Relaxed structures: R-3c In5Cl9(01-12) on Pnma SnSe(100)

1 cell of In5Cl9(01-12) on 6 of SnSe(100), with [01-1-1] along [001]; the film is strained by +1.0% and +1.0% in the plane and −1.0% along its normal. The learned potential PET-MAD placed the film on the substrate, for up to three pairs of terminations. DFT then relaxed up to 6 Å on each side of the interface, with the rest of the substrate held and the rest of the film rigid, and the same atoms of each slab alone.

The interface (54 Cl, 30 In, 48 Se and 48 Sn atoms), relaxed in r2SCAN+rVV10:
180
Lattice="0 9.2161 0 -12.3366 0 0 0 0 57.6" pbc="T T F"
Sn -9.268 4.126 7.287
Sn -5.156 4.126 7.287
Sn -1.044 4.126 7.287
Sn -9.268 8.734 7.287
Sn -5.156 8.734 7.287
Sn -1.044 8.734 7.287
Se -11.324 2.27 7.592
Se -7.212 2.27 7.592
Se -3.1 2.27 7.592
Se -11.324 6.878 7.592
Se -7.212 6.878 7.592
Se -3.1 6.878 7.592
Se -9.27 4.575 9.989
Se -5.158 4.575 9.989
Se -1.046 4.575 9.989
Se -9.27 9.184 9.989
Se -5.158 9.184 9.989
Se -1.046 9.184 9.989
Sn -11.327 1.81 10.291
Sn -7.215 1.81 10.291
Sn -3.103 1.81 10.291
Sn -11.327 6.418 10.291
Sn -7.215 6.418 10.291
Sn -3.103 6.418 10.291
Sn -9.252 2.869 13.05
Sn -5.14 2.869 13.05
Sn -1.028 2.869 13.05
Sn -9.252 7.477 13.05
Sn -5.14 7.477 13.05
Sn -1.028 7.477 13.05
Se -11.309 0.089 13.386
Se -7.196 0.089 13.386
Se -3.084 0.089 13.386
Se -11.309 4.697 13.386
Se -7.196 4.697 13.386
Se -3.084 4.697 13.386
Se -9.252 2.393 15.775
Se -5.14 2.393 15.775
Se -1.028 2.393 15.775
Se -9.252 7.001 15.775
Se -5.14 7.001 15.775
Se -1.028 7.001 15.775
Sn -11.309 0.565 16.111
Sn -7.196 0.565 16.111
Sn -3.084 0.565 16.111
Sn -11.309 5.173 16.111
Sn -7.196 5.173 16.111
Sn -3.084 5.173 16.111
Sn -9.252 4.043 18.794
Sn -5.14 4.043 18.794
Sn -1.028 4.043 18.794
Sn -9.252 8.651 18.794
Sn -5.14 8.651 18.794
Sn -1.028 8.651 18.794
Se -11.309 2.216 19.129
Se -7.196 2.216 19.129
Se -3.084 2.216 19.129
Se -11.309 6.824 19.129
Se -7.196 6.824 19.129
Se -3.084 6.824 19.129
Se -9.252 4.519 21.518
Se -5.14 4.519 21.518
Se -1.028 4.519 21.518
Se -9.252 9.128 21.518
Se -5.14 9.128 21.518
Se -1.028 9.128 21.518
Sn -11.309 1.739 21.854
Sn -7.196 1.739 21.854
Sn -3.084 1.739 21.854
Sn -11.309 6.347 21.854
Sn -7.196 6.347 21.854
Sn -3.084 6.347 21.854
Sn -5.134 2.812 24.548
Sn -9.261 2.774 24.621
Sn -1.019 2.8 24.61
Sn -9.256 7.408 24.613
Sn -5.142 7.417 24.555
Sn -1.014 7.383 24.617
Se -11.309 0.031 24.912
Se -7.199 0.04 24.873
Se -3.069 0.023 24.908
Se -11.301 4.639 24.908
Se -7.207 4.632 24.909
Se -3.075 4.649 24.875
Se -5.131 2.335 27.23
Se -5.143 6.942 27.24
Se -9.246 2.315 27.315
Se -1.024 2.34 27.321
Se -9.252 6.945 27.326
Se -1.029 6.923 27.31
Sn -11.305 0.461 27.608
Sn -7.183 0.466 27.568
Sn -3.082 0.506 27.572
Sn -11.31 5.067 27.605
Sn -7.193 5.111 27.574
Sn -3.09 5.073 27.569
Cl -6.765 2.462 30.239
Cl -3.431 7.096 30.233
Cl -10.271 0.83 31.23
Cl -12.236 5.514 31.225
In -5.985 5.312 31.319
In -4.208 0.721 31.362
In -8.167 1.674 32.066
In -2.027 6.299 32.053
Cl -3.222 4.169 32.31
Cl -6.965 8.76 32.327
Cl -9.086 4.116 32.353
Cl -1.084 8.742 32.353
In -10.575 7.593 33.36
Cl -6.189 2.768 33.59
Cl -3.993 7.406 33.578
In -12.089 2.96 33.653
Cl -9.156 1.508 34.503
Cl -3.165 1.489 34.51
Cl -6.942 6.055 34.506
Cl -1.041 6.119 34.488
In -8.148 3.965 34.809
In -2.038 8.58 34.82
Cl -12.158 0.065 35.575
Cl -10.357 4.672 35.576
In -6.112 0.138 35.691
In -4.195 4.819 35.68
Cl -0.948 3.442 36.716
Cl -9.171 8.018 36.694
Cl -7.159 3.198 36.91
Cl -3.052 7.769 36.889
In -10.22 1.926 37.896
In -12.266 6.534 37.9
Cl -4.174 1.855 37.995
Cl -5.981 6.525 37.996
In -2.002 2.641 38.761
In -8.171 7.24 38.769
Cl -7.2 0.472 39.043
Cl -2.969 5.065 39.037
Cl -0.848 0.538 39.12
Cl -9.329 5.127 39.123
In -6.103 3.765 40.13
Cl -0.039 3.793 40.137
Cl -10.126 8.379 40.112
In -4.057 8.397 40.12
Cl -9.316 2.411 41.128
Cl -0.833 7.045 41.127
Cl -2.968 2.487 41.207
Cl -7.194 7.103 41.218
In -8.162 0.309 41.493
In -1.994 4.934 41.483
Cl -5.991 1.099 42.258
In -10.234 5.627 42.348
Cl -4.182 5.644 42.257
In -12.276 1.026 42.35
Cl -3.003 8.975 43.341
Cl -7.116 4.399 43.364
Cl -9.22 8.726 43.536
Cl -0.991 4.154 43.557
In -4.052 2.883 44.544
In -6.098 7.49 44.548
Cl -10.342 2.812 44.642
Cl -12.149 7.481 44.644
In -8.169 3.603 45.427
In -2 8.216 45.439
Cl -6.982 1.5 45.726
Cl -3.189 6.112 45.736
Cl -1.04 1.414 45.773
Cl -9.155 5.996 45.757
In -10.402 0.017 46.834
Cl -3.98 0.15 46.752
Cl -6.2 4.762 46.761
In -12.095 4.607 46.868
Cl -9.081 3.38 47.9
Cl -3.112 3.386 47.93
Cl -7.089 7.993 47.911
Cl -1.095 8.002 47.903
In -1.988 1.22 48.298
In -8.201 5.822 48.289
In -5.956 2.188 48.79
In -4.229 6.799 48.79
Cl -12.165 2.026 49.008
Cl -10.366 6.62 48.991
Cl -3.3 0.51 50.204
Cl -6.9 5.126 50.205

The strained slab of R-3c In5Cl9(01-12) alone (54 Cl and 30 In atoms), relaxed in r2SCAN+rVV10:
84
Lattice="0 9.2161 0 -12.3366 0 0 0 0 33.6" pbc="T T F"
Cl -6.813 2.452 6.778
Cl -3.351 7.072 6.772
Cl -10.328 0.913 7.956
Cl -12.181 5.518 7.953
In -4.278 0.641 8.266
In -5.891 5.25 8.254
In -8.165 1.733 8.639
In -2.006 6.346 8.635
Cl -9.059 4.154 9.019
Cl -3.162 4.199 9.017
Cl -7.025 8.798 9.027
Cl -1.105 8.763 9.027
In -12.051 2.961 10.102
In -10.46 7.567 10.095
Cl -6.175 2.809 10.185
Cl -4.001 7.43 10.173
Cl -9.121 1.55 11.171
Cl -3.203 1.451 11.182
Cl -6.942 6.051 11.173
Cl -1.067 6.148 11.162
In -8.15 3.961 11.494
In -2.025 8.564 11.501
Cl -10.351 4.72 12.234
Cl -12.16 0.079 12.263
In -6.167 0.087 12.4
In -4.021 4.72 12.375
Cl -0.949 3.449 13.401
Cl -9.173 8.025 13.378
Cl -7.161 3.205 13.594
Cl -3.053 7.776 13.573
In -10.221 1.933 14.581
In -12.268 6.541 14.585
Cl -4.176 1.862 14.679
Cl -5.983 6.532 14.681
In -2.003 2.648 15.445
In -8.172 7.246 15.454
Cl -7.201 0.479 15.728
Cl -2.97 5.072 15.721
Cl -0.849 0.545 15.804
Cl -9.33 5.134 15.808
In -6.104 3.772 16.815
Cl -0.04 3.8 16.821
Cl -10.127 8.386 16.796
In -4.059 8.403 16.804
Cl -9.317 2.417 17.812
Cl -0.835 7.052 17.812
Cl -2.969 2.494 17.891
Cl -7.196 7.11 17.902
In -8.163 0.316 18.177
In -1.996 4.941 18.167
Cl -5.993 1.106 18.943
Cl -4.184 5.651 18.942
In -12.277 1.033 19.035
In -10.235 5.634 19.033
Cl -7.118 4.405 20.048
Cl -3.005 8.982 20.026
Cl -0.992 4.161 20.242
Cl -9.221 8.732 20.221
In -4.053 2.889 21.228
In -6.099 7.497 21.232
Cl -10.344 2.818 21.327
Cl -12.151 7.488 21.328
In -8.171 3.61 22.112
In -2.002 8.223 22.123
Cl -6.984 1.506 22.411
Cl -9.156 6.002 22.442
Cl -3.191 6.119 22.421
Cl -1.041 1.421 22.457
Cl -3.982 0.157 23.436
Cl -6.201 4.768 23.445
In -10.403 0.024 23.518
In -12.096 4.614 23.552
Cl -9.083 3.387 24.584
Cl -3.114 3.393 24.614
Cl -7.091 8 24.596
Cl -1.097 8.009 24.588
In -1.989 1.227 24.983
In -8.202 5.829 24.973
In -5.957 2.195 25.474
In -4.23 6.806 25.475
Cl -12.166 2.033 25.692
Cl -10.367 6.627 25.675
Cl -3.301 0.516 26.888
Cl -6.901 5.133 26.89
